Relaxed structures: Fd-3m ScNi2(110) on Pm-3m ZrRh3(110)

2 cells of ScNi2(110) on 3 of ZrRh3(110), with [001] along [1-11]; the film is strained by −0.7% and −0.7% in the plane and +0.7% along its normal. The learned potential PET-MAD placed the film on the substrate, for up to three pairs of terminations. DFT then relaxed up to 6 Å on each side of the interface, with the rest of the substrate held and the rest of the film rigid, and the same atoms of each slab alone.

The interface (40 Ni, 45 Rh, 20 Sc and 15 Zr atoms), relaxed in r2SCAN+rVV10:
120
Lattice="3.9219 5.5464 0 -7.8438 5.5464 0 0 0 38.4" pbc="T T F"
Rh -3.921 5.54 7.118
Rh 0.001 5.54 7.118
Rh -3.921 11.086 7.118
Zr -3.92 2.772 7.189
Zr 0.002 2.772 7.189
Zr -3.92 8.318 7.189
Rh -1.961 4.156 8.363
Rh 1.961 4.156 8.363
Rh -5.882 6.929 8.363
Rh -1.96 6.929 8.363
Rh 1.962 6.929 8.363
Rh -1.961 9.703 8.363
Zr -0.001 0.001 9.798
Rh 0 2.772 9.774
Zr -3.923 5.547 9.798
Zr -0.001 5.547 9.798
Rh -3.922 8.319 9.774
Rh 0 8.319 9.774
Rh -1.961 1.387 11.172
Rh -1.961 4.156 11.173
Rh 1.961 4.156 11.173
Rh -5.883 6.934 11.172
Rh -1.961 6.934 11.172
Rh -1.961 9.702 11.173
Rh 0 0 12.552
Zr -3.922 2.773 12.552
Zr 0 2.773 12.552
Rh -3.922 5.546 12.552
Rh 0 5.546 12.552
Zr -3.922 8.32 12.552
Rh -1.961 1.387 13.938
Rh -5.883 4.16 13.938
Rh -1.961 4.16 13.938
Rh 1.961 4.16 13.938
Rh -5.883 6.933 13.938
Rh -1.961 6.933 13.938
Rh -3.922 2.773 15.343
Rh 0.016 2.772 15.304
Zr -3.909 5.542 15.287
Zr -0.013 5.551 15.287
Rh -3.939 8.321 15.304
Zr 0 0 15.369
Rh -1.974 1.399 16.661
Rh -1.959 4.149 16.698
Rh 1.949 4.203 16.728
Rh -5.872 6.891 16.728
Rh -1.964 6.945 16.698
Rh -1.948 9.695 16.661
Zr 0.023 2.725 17.967
Rh -3.895 5.488 18.037
Rh -0.029 5.606 18.036
Zr -3.947 8.37 17.966
Zr -3.923 2.774 18.189
Rh -0.001 0.001 18.334
Rh -5.854 4.225 19.354
Rh 1.93 6.87 19.354
Rh -1.684 4.232 19.515
Rh -2.243 6.865 19.517
Rh 1.573 4.128 19.606
Rh -5.498 6.967 19.606
Ni -3.868 4.911 20.534
Ni -0.058 6.186 20.533
Ni 0.039 2.063 20.563
Ni -3.965 9.033 20.562
Sc -2.414 2.807 21.569
Sc 2.432 5.488 21.623
Sc -6.36 5.609 21.621
Sc -1.511 8.291 21.571
Ni 1.959 2.775 21.802
Ni -0.014 4.144 21.752
Ni -1.963 5.548 21.809
Ni -3.912 6.954 21.753
Ni -3.944 4.86 22.94
Ni 0.017 6.237 22.94
Ni -0.014 2.084 22.97
Ni -3.913 9.014 22.97
Ni -0.003 0.002 24.149
Ni -3.925 2.775 24.132
Sc -1.499 4.137 24.12
Sc 1.469 4.18 24.139
Sc -5.397 6.916 24.139
Sc -2.428 6.96 24.12
Ni -5.885 4.164 24.152
Ni 1.958 6.933 24.152
Ni -0.011 2.068 25.37
Ni -3.924 4.848 25.354
Ni -0.004 6.249 25.353
Ni -3.917 9.03 25.368
Sc -2.45 2.78 26.566
Ni 1.958 2.772 26.565
Ni 0.002 4.163 26.565
Ni -1.964 5.545 26.565
Sc 2.445 5.544 26.566
Sc -6.372 5.553 26.566
Ni -3.92 6.936 26.565
Sc -1.477 8.317 26.566
Ni -0.009 2.072 27.778
Ni -3.931 4.845 27.778
Ni 0.006 6.252 27.775
Ni -3.916 9.025 27.775
Sc -1.462 4.17 28.901
Sc 1.467 4.152 28.903
Sc -5.384 6.943 28.901
Sc -2.455 6.925 28.903
Ni 0 0.002 28.988
Ni -3.922 2.775 28.988
Ni 1.958 6.933 28.99
Ni -1.964 9.707 28.99
Ni -0.071 1.982 30.293
Ni -3.993 4.755 30.293
Ni 0.066 6.339 30.295
Ni -3.856 9.112 30.295
Ni 1.959 2.77 31.127
Ni 0.002 4.161 31.123
Ni -1.963 5.543 31.127
Ni -3.92 6.934 31.123
Sc -2.371 2.883 31.317
Sc 2.374 5.436 31.318
Sc -6.293 5.656 31.317
Sc -1.548 8.209 31.318

The strained slab of Fd-3m ScNi2(110) alone (40 Ni and 20 Sc atoms), relaxed in r2SCAN+rVV10:
60
Lattice="3.9219 5.5464 0 -7.8438 5.5464 0 0 0 24" pbc="T T F"
Ni -0.104 1.943 6.668
Ni -4.025 4.716 6.668
Ni 0.092 6.38 6.667
Ni -3.83 9.153 6.667
Sc -2.405 2.848 7.602
Sc 2.394 5.475 7.598
Sc -6.327 5.621 7.601
Sc -1.528 8.249 7.599
Ni 1.955 2.775 7.789
Ni -0.005 4.162 7.789
Ni -1.966 5.548 7.789
Ni -3.927 6.935 7.788
Ni -0.005 2.083 8.947
Ni -3.927 4.857 8.947
Ni -0.006 6.242 8.946
Ni -3.928 9.015 8.946
Sc -1.487 4.147 10.139
Sc 1.476 4.179 10.137
Ni 3.916 5.549 10.131
Sc -5.409 6.92 10.139
Ni 1.955 6.936 10.131
Sc -2.445 6.952 10.137
Ni -0.006 8.322 10.131
Ni -1.967 9.709 10.131
Ni -0.012 2.074 11.352
Ni -3.934 4.848 11.352
Ni -0.001 6.25 11.351
Ni -3.923 9.024 11.35
Sc -2.454 2.78 12.56
Ni 1.954 2.772 12.56
Ni -0.002 4.163 12.559
Ni -1.968 5.546 12.56
Sc 2.442 5.545 12.56
Sc -6.376 5.554 12.56
Ni -3.924 6.936 12.559
Sc -1.48 8.318 12.56
Ni -0.013 2.073 13.773
Ni -3.935 4.846 13.773
Ni 0.002 6.253 13.769
Ni -3.92 9.026 13.769
Sc -1.466 4.17 14.896
Sc 1.463 4.152 14.898
Sc -5.388 6.944 14.896
Sc -2.459 6.925 14.898
Ni -0.004 0.002 14.983
Ni -3.926 2.775 14.983
Ni 1.955 6.934 14.984
Ni -1.967 9.707 14.984
Ni -0.074 1.982 16.288
Ni -3.996 4.755 16.288
Ni 0.062 6.339 16.289
Ni -3.859 9.113 16.289
Ni 1.956 2.77 17.122
Ni -0.002 4.162 17.118
Ni -1.966 5.543 17.122
Ni -3.924 6.935 17.118
Sc -2.375 2.883 17.311
Sc 2.37 5.437 17.313
Sc -6.297 5.657 17.311
Sc -1.552 8.21 17.313

The interface (40 Ni, 45 Rh, 20 Sc and 15 Zr atoms), relaxed in r2SCAN+rVV10:
120
Lattice="3.9219 5.5464 0 -7.8438 5.5464 0 0 0 38.4" pbc="T T F"
Zr -3.92 2.772 6.925
Zr 0.002 2.772 6.925
Rh -3.921 5.54 6.854
Rh 0.001 5.54 6.854
Zr -3.92 8.318 6.925
Rh -3.921 11.086 6.854
Rh -1.961 4.156 8.1
Rh 1.961 4.156 8.1
Rh -5.882 6.929 8.099
Rh -1.96 6.929 8.099
Rh 1.962 6.929 8.099
Rh -1.961 9.703 8.1
Zr -0.001 0.001 9.535
Rh 0 2.772 9.511
Zr -3.923 5.547 9.535
Zr -0.001 5.547 9.535
Rh -3.922 8.319 9.511
Rh 0 8.319 9.511
Rh -1.961 1.387 10.909
Rh -1.961 4.156 10.909
Rh 1.961 4.156 10.909
Rh -5.883 6.934 10.909
Rh -1.961 6.934 10.909
Rh -1.961 9.702 10.909
Rh 0 0 12.288
Zr -3.922 2.773 12.288
Zr 0 2.773 12.288
Rh -3.922 5.546 12.288
Rh 0 5.546 12.288
Zr -3.922 8.32 12.288
Rh -1.961 1.387 13.675
Rh -5.883 4.16 13.675
Rh -1.961 4.16 13.675
Rh 1.961 4.16 13.675
Rh -5.883 6.933 13.675
Rh -1.961 6.933 13.675
Rh -3.92 2.777 15.05
Zr -0.001 0.003 15.058
Rh 0.006 2.78 15.062
Zr -3.912 5.548 15.067
Zr -0.01 5.55 15.062
Rh -3.931 8.315 15.056
Rh -1.968 1.422 16.392
Rh -1.955 6.943 16.444
Rh -1.96 9.679 16.393
Rh -1.961 4.166 16.462
Rh 1.957 4.178 16.452
Rh -5.889 6.917 16.458
Zr 0.03 2.776 17.748
Zr -3.975 8.307 17.738
Zr -3.906 2.794 17.837
Rh -7.823 5.538 17.888
Rh -3.872 5.561 17.855
Rh -0.063 5.554 17.859
Rh -5.889 4.219 19.034
Rh 1.99 6.821 19.022
Rh 1.939 4.276 19.282
Rh -2.012 7.086 19.267
Rh -1.891 4.052 19.369
Rh -5.872 6.861 19.356
Ni -0.068 0.2 20.604
Sc -3.643 5.602 20.577
Sc -0.279 5.81 20.587
Ni -4.008 2.969 20.708
Sc 0.419 2.894 20.875
Sc -4.323 8.545 20.866
Ni -1.965 1.771 21.246
Ni -5.965 4.39 21.309
Ni -2.062 3.867 22.036
Ni 1.979 5.05 22.012
Ni -1.979 7.716 21.985
Ni -5.995 6.541 22.062
Ni -0.046 4.413 23.228
Sc 0.39 7.142 23.25
Ni -3.978 7.164 23.25
Sc -0.546 1.629 23.344
Ni 1.917 3.028 23.298
Sc -4.413 4.433 23.298
Ni -2.008 5.801 23.32
Sc -3.501 9.945 23.347
Ni -1.992 3.708 24.475
Ni 1.892 5.105 24.47
Ni -5.926 6.495 24.485
Ni -2.029 7.896 24.459
Ni -0.055 0.25 25.704
Ni -2.022 1.638 25.702
Ni -3.974 3.022 25.682
Sc 0.439 3.036 25.704
Ni -5.93 4.412 25.706
Sc -3.474 5.799 25.706
Sc -0.544 5.806 25.694
Sc -4.47 8.559 25.712
Ni -2.011 3.722 26.895
Ni 1.904 5.1 26.896
Ni -5.933 6.495 26.895
Ni -2.018 7.873 26.896
Sc -0.536 1.645 28.133
Ni 1.909 3.025 28.114
Sc -4.458 4.418 28.133
Ni -0.053 4.41 28.116
Ni -2.012 5.798 28.114
Ni -3.975 7.184 28.116
Sc 0.433 7.176 28.132
Sc -3.489 9.949 28.132
Ni -2.006 3.729 29.291
Ni 1.902 5.093 29.292
Ni -5.928 6.502 29.291
Ni -2.02 7.866 29.292
Ni -0.051 0.25 30.459
Ni -2.012 1.637 30.457
Ni -3.973 3.023 30.459
Ni -5.934 4.41 30.457
Sc 0.384 2.947 30.671
Sc -3.538 5.72 30.671
Sc -0.488 5.873 30.669
Sc -4.41 8.646 30.669
Ni -1.926 3.84 31.579
Ni 1.822 4.98 31.58
Ni -5.848 6.613 31.579
Ni -2.1 7.754 31.58

The strained slab of Fd-3m ScNi2(110) alone (40 Ni and 20 Sc atoms), relaxed in r2SCAN+rVV10:
60
Lattice="3.9219 5.5464 0 -7.8438 5.5464 0 0 0 24" pbc="T T F"
Sc 0.358 2.924 6.67
Sc -3.564 5.697 6.67
Sc -0.472 5.911 6.67
Sc -4.394 8.684 6.67
Ni -0.057 0.257 6.842
Ni -2.018 1.645 6.843
Ni -3.979 3.03 6.842
Ni -5.94 4.418 6.843
Ni -1.957 3.813 7.699
Ni 1.841 5.024 7.699
Ni -5.879 6.586 7.699
Ni -2.081 7.797 7.699
Ni 1.903 3.032 8.998
Ni -0.058 4.418 8.997
Ni -2.019 5.805 8.998
Ni -3.98 7.191 8.997
Sc -0.552 1.639 9.079
Sc -4.474 4.412 9.079
Sc 0.436 7.197 9.08
Sc -3.486 9.97 9.08
Ni -2.014 3.733 10.204
Ni 1.896 5.104 10.205
Ni -5.936 6.506 10.204
Ni -2.025 7.877 10.205
Ni -0.059 0.259 11.433
Ni -2.02 1.645 11.433
Ni -3.981 3.032 11.433
Sc 0.436 3.039 11.443
Ni -5.942 4.418 11.433
Sc -3.486 5.812 11.443
Sc -0.554 5.798 11.443
Sc -4.476 8.571 11.443
Ni -2.017 3.73 12.628
Ni 1.898 5.108 12.629
Ni -5.939 6.503 12.628
Ni -2.024 7.881 12.629
Ni 1.904 3.032 13.846
Ni -0.059 4.418 13.849
Ni -2.018 5.806 13.846
Ni -3.981 7.191 13.849
Sc -0.542 1.653 13.865
Sc -4.464 4.426 13.865
Sc 0.427 7.184 13.864
Sc -3.495 9.957 13.864
Ni -2.012 3.736 15.024
Ni 1.896 5.101 15.024
Ni -5.934 6.51 15.024
Ni -2.026 7.874 15.024
Ni -0.057 0.258 16.192
Ni -2.018 1.645 16.19
Ni -3.979 3.031 16.192
Ni -5.94 4.418 16.19
Sc 0.378 2.954 16.404
Sc -3.544 5.727 16.404
Sc -0.494 5.881 16.402
Sc -4.416 8.654 16.402
Ni -1.932 3.847 17.311
Ni 1.816 4.988 17.313
Ni -5.854 6.62 17.311
Ni -2.106 7.761 17.313

The interface (40 Ni, 45 Rh, 20 Sc and 15 Zr atoms), relaxed in r2SCAN+rVV10:
120
Lattice="3.9219 5.5464 0 -7.8438 5.5464 0 0 0 38.4" pbc="T T F"
Rh -1.961 1.417 7.058
Rh -1.958 4.128 7.057
Rh 1.963 4.129 7.057
Rh -5.883 6.964 7.058
Rh -1.961 6.964 7.058
Rh -1.958 9.675 7.057
Zr 0 0.002 8.278
Rh -3.921 2.775 8.315
Rh 0.001 2.775 8.315
Zr -3.922 5.549 8.278
Zr -0.001 5.549 8.278
Rh -3.921 8.322 8.315
Rh -5.883 4.171 9.693
Rh -1.961 4.171 9.693
Rh 1.961 4.172 9.693
Rh -5.882 6.923 9.692
Rh -1.96 6.923 9.692
Rh 1.962 6.923 9.692
Rh 0 0.001 11.073
Zr -3.923 2.776 11.069
Zr -0.001 2.776 11.069
Rh -3.922 5.547 11.073
Rh 0 5.547 11.073
Zr -3.923 8.322 11.069
Rh -1.961 1.387 12.445
Rh -5.883 4.16 12.445
Rh -1.961 4.16 12.445
Rh 1.961 4.16 12.445
Rh -5.883 6.933 12.445
Rh -1.961 6.933 12.445
Zr 0 0 13.832
Rh -3.922 2.773 13.832
Rh 0 2.773 13.832
Zr -3.922 5.546 13.832
Zr 0 5.546 13.832
Rh -3.922 8.32 13.832
Rh -1.964 1.389 15.241
Rh -5.88 4.158 15.241
Rh -1.954 4.155 15.21
Rh 1.947 4.155 15.208
Rh -5.87 6.939 15.207
Rh -1.969 6.939 15.21
Rh -0.001 0.001 16.516
Zr -3.92 2.773 16.55
Zr 0.001 2.761 16.611
Rh -3.911 5.534 16.599
Rh -0.011 5.56 16.6
Zr -3.925 8.333 16.61
Rh -1.967 4.094 17.996
Rh 1.935 4.184 17.952
Rh -5.858 6.915 17.952
Rh -1.957 7.002 17.995
Rh -1.991 1.412 18.212
Rh -1.929 9.683 18.196
Zr -7.84 5.545 19.054
Zr -0.194 5.476 19.254
Zr -3.734 5.626 19.252
Rh -3.925 2.778 19.413
Rh 0.344 2.767 19.599
Rh -4.276 8.335 19.606
Ni -1.903 3.469 20.532
Ni -2.029 7.639 20.531
Ni 1.991 4.791 20.584
Ni -5.92 6.321 20.587
Ni -1.965 5.554 21.739
Sc -0.447 1.481 21.78
Ni 1.957 2.783 21.824
Sc -4.443 4.156 21.783
Ni 0.008 4.214 21.834
Ni -3.938 6.894 21.836
Sc 0.511 6.952 21.784
Sc -3.485 9.628 21.788
Ni -1.972 3.488 22.967
Ni 1.973 4.881 22.999
Ni -5.906 6.229 23
Ni -1.96 7.622 22.966
Ni -0.006 0.009 24.217
Ni -1.957 1.406 24.206
Ni -3.927 2.782 24.206
Sc 0.485 2.792 24.233
Sc -3.44 5.532 24.203
Sc -0.492 5.577 24.203
Sc -4.419 8.316 24.236
Ni -1.977 9.704 24.207
Ni -1.971 3.478 25.413
Ni 1.958 4.877 25.422
Ni -5.891 6.233 25.423
Ni -1.963 7.632 25.411
Sc -0.492 1.4 26.63
Ni 1.96 2.783 26.629
Sc -4.414 4.173 26.63
Ni -0.006 4.165 26.63
Ni -1.962 5.556 26.629
Ni -3.928 6.938 26.63
Sc 0.482 6.937 26.63
Sc -3.44 9.71 26.63
Ni -1.973 3.465 27.843
Ni 1.964 4.872 27.839
Ni -5.895 6.238 27.843
Ni -1.958 7.645 27.839
Sc 0.496 2.79 28.966
Sc -0.497 5.545 28.968
Sc -3.426 5.563 28.966
Sc -4.419 8.318 28.968
Ni -0.005 0.007 29.054
Ni -1.964 1.395 29.053
Ni -3.927 2.78 29.054
Ni -5.885 4.168 29.053
Ni -2.034 3.375 30.358
Ni 2.024 4.959 30.359
Ni -5.956 6.148 30.358
Ni -1.897 7.732 30.359
Ni 1.96 2.781 31.188
Ni -0.004 4.163 31.192
Ni -1.962 5.554 31.188
Ni -3.926 6.936 31.192
Sc -0.413 1.503 31.381
Sc -4.335 4.276 31.381
Sc 0.41 6.829 31.383
Sc -3.512 9.602 31.383
